Relaxed surfaces of CoGe5Ca2La4 (P21/m)

Miller indices refer to the conventional cell with roughly a = 9.0 Å, b = 12.4 Å, c = 6.0 Å, beta = 112.2°. A slab's termination, or an adsorbate's site, needn't be the most stable one. Unless it was free, the lattice is the bulk crystal's, which may come from another functional.

A (001) slab with N added as an adsorbate (8 Ca, 4 Co, 20 Ge, 16 La and 1 N atoms), relaxed in RPBE with the first 24 atoms held:
49
Lattice="9.0248 0 0 0 12.5774 0 0 0 24.5152" pbc="T T F"
Ca 2.202 3.144 6.699
La 2.344 7.428 6.666
La 6.637 7.423 6.657
La 2.344 11.438 6.666
La 6.637 11.443 6.657
Ca 6.805 3.144 6.757
Ge 9.001 1.063 7.319
Ge 9.001 5.226 7.319
Ge 8.998 9.433 7.279
Ge 4.492 1.06 7.363
Ge 4.492 5.229 7.363
Co 4.478 9.433 7.715
Co 0.015 3.144 8.787
Ge 8.997 7.333 8.937
Ge 8.997 11.534 8.937
Ge 4.516 3.144 9.012
Ge 4.486 7.334 8.993
Ge 4.486 11.532 8.993
La 2.107 1.196 9.727
La 2.107 5.093 9.727
Ca 6.737 9.433 9.709
La 6.856 1.131 9.793
La 6.856 5.158 9.793
Ca 2.217 9.433 9.756
La 4.378 7.416 12.231
La 4.378 11.45 12.231
Ca 4.444 3.144 12.306
Ca 8.973 3.144 12.334
La 0.093 7.429 12.312
La 0.093 11.437 12.312
Ge 6.734 9.433 12.981
Ge 2.221 1.053 13.111
Ge 6.695 1.131 13.07
Ge 2.221 5.236 13.111
Ge 6.695 5.158 13.07
Co 2.182 9.433 13.196
Co 6.639 3.144 14.603
Ge 6.742 7.331 14.623
Ge 6.742 11.535 14.623
Ge 2.299 7.39 14.676
Ge 2.299 11.476 14.676
Ge 2.273 3.144 14.759
Ca 0.036 9.433 15.296
Ca 4.481 9.433 15.281
La 4.581 1.14 15.361
La 4.581 5.148 15.361
La 8.888 1.168 15.529
La 8.888 5.121 15.529
N 7.882 3.144 15.922

A (001) slab with N added as an adsorbate (8 Ca, 4 Co, 20 Ge, 16 La and 1 N atoms), relaxed in RPBE with the first 24 atoms held:
49
Lattice="9.0248 0 0 0 12.5774 0 0 0 24.5152" pbc="T T F"
Ca 2.202 3.144 6.699
La 2.344 7.428 6.666
La 6.637 7.423 6.657
La 2.344 11.438 6.666
La 6.637 11.443 6.657
Ca 6.805 3.144 6.757
Ge 9.001 1.063 7.319
Ge 9.001 5.226 7.319
Ge 8.998 9.433 7.279
Ge 4.492 1.06 7.363
Ge 4.492 5.229 7.363
Co 4.478 9.433 7.715
Co 0.015 3.144 8.787
Ge 8.997 7.333 8.937
Ge 8.997 11.534 8.937
Ge 4.516 3.144 9.012
Ge 4.486 7.334 8.993
Ge 4.486 11.532 8.993
La 2.107 1.196 9.727
La 2.107 5.093 9.727
Ca 6.737 9.433 9.709
La 6.856 1.131 9.793
La 6.856 5.158 9.793
Ca 2.217 9.433 9.756
La 4.342 11.482 12.25
Ca 9.022 3.145 12.262
La 4.343 7.384 12.25
La 0.059 7.482 12.293
La 0.06 11.384 12.292
Ca 4.499 3.145 12.372
Ge 6.668 9.433 12.986
Ge 2.21 1.052 13.108
Ge 6.759 1.117 13.066
Ge 2.209 5.238 13.108
Ge 6.759 5.173 13.065
Co 2.18 9.436 13.196
Co 6.793 3.146 14.562
Ge 6.705 7.332 14.632
Ge 6.706 11.535 14.63
Ge 2.133 7.39 14.683
Ge 2.132 11.476 14.684
Ge 2.147 3.145 14.751
Ca 4.368 9.434 15.25
La 8.871 1.137 15.347
La 8.87 5.152 15.347
Ca 8.954 9.433 15.332
La 4.557 1.159 15.529
La 4.557 5.13 15.529
N 5.556 3.145 15.884

A (001) slab (8 Ca, 4 Co, 20 Ge and 16 La atoms), relaxed in RPBE with the first 24 atoms held:
48
Lattice="9.0248 0 0 0 12.5774 0 0 0 24.5152" pbc="T T F"
Ca 2.202 3.144 6.699
La 2.344 7.428 6.666
La 6.637 7.423 6.657
La 2.344 11.438 6.666
La 6.637 11.443 6.657
Ca 6.805 3.144 6.757
Ge 9.001 1.063 7.319
Ge 9.001 5.226 7.319
Ge 8.998 9.433 7.279
Ge 4.492 1.06 7.363
Ge 4.492 5.229 7.363
Co 4.478 9.433 7.715
Co 0.015 3.144 8.787
Ge 8.997 7.333 8.937
Ge 8.997 11.534 8.937
Ge 4.516 3.144 9.012
Ge 4.486 7.334 8.993
Ge 4.486 11.532 8.993
La 2.107 1.196 9.727
La 2.107 5.093 9.727
Ca 6.737 9.433 9.709
La 6.856 1.131 9.793
La 6.856 5.158 9.793
Ca 2.217 9.433 9.756
La 4.358 7.417 12.226
La 4.357 11.449 12.226
Ca 4.474 3.144 12.315
Ca 8.992 3.144 12.272
La 0.077 7.482 12.29
La 0.077 11.385 12.29
Ge 6.726 1.046 13.029
Ge 6.725 5.243 13.029
Ge 6.696 9.434 13.003
Ge 2.212 1.041 13.092
Ge 2.212 5.248 13.092
Co 2.179 9.434 13.231
Co 6.728 3.145 14.307
Ge 2.213 3.145 14.748
Ge 6.725 7.346 14.652
Ge 2.213 7.36 14.697
Ge 2.213 11.506 14.697
Ge 6.724 11.52 14.654
Ca 4.413 9.432 15.271
Ca 9.014 9.434 15.32
La 4.577 1.135 15.364
La 8.867 1.14 15.358
La 8.866 5.148 15.358
La 4.577 5.154 15.364
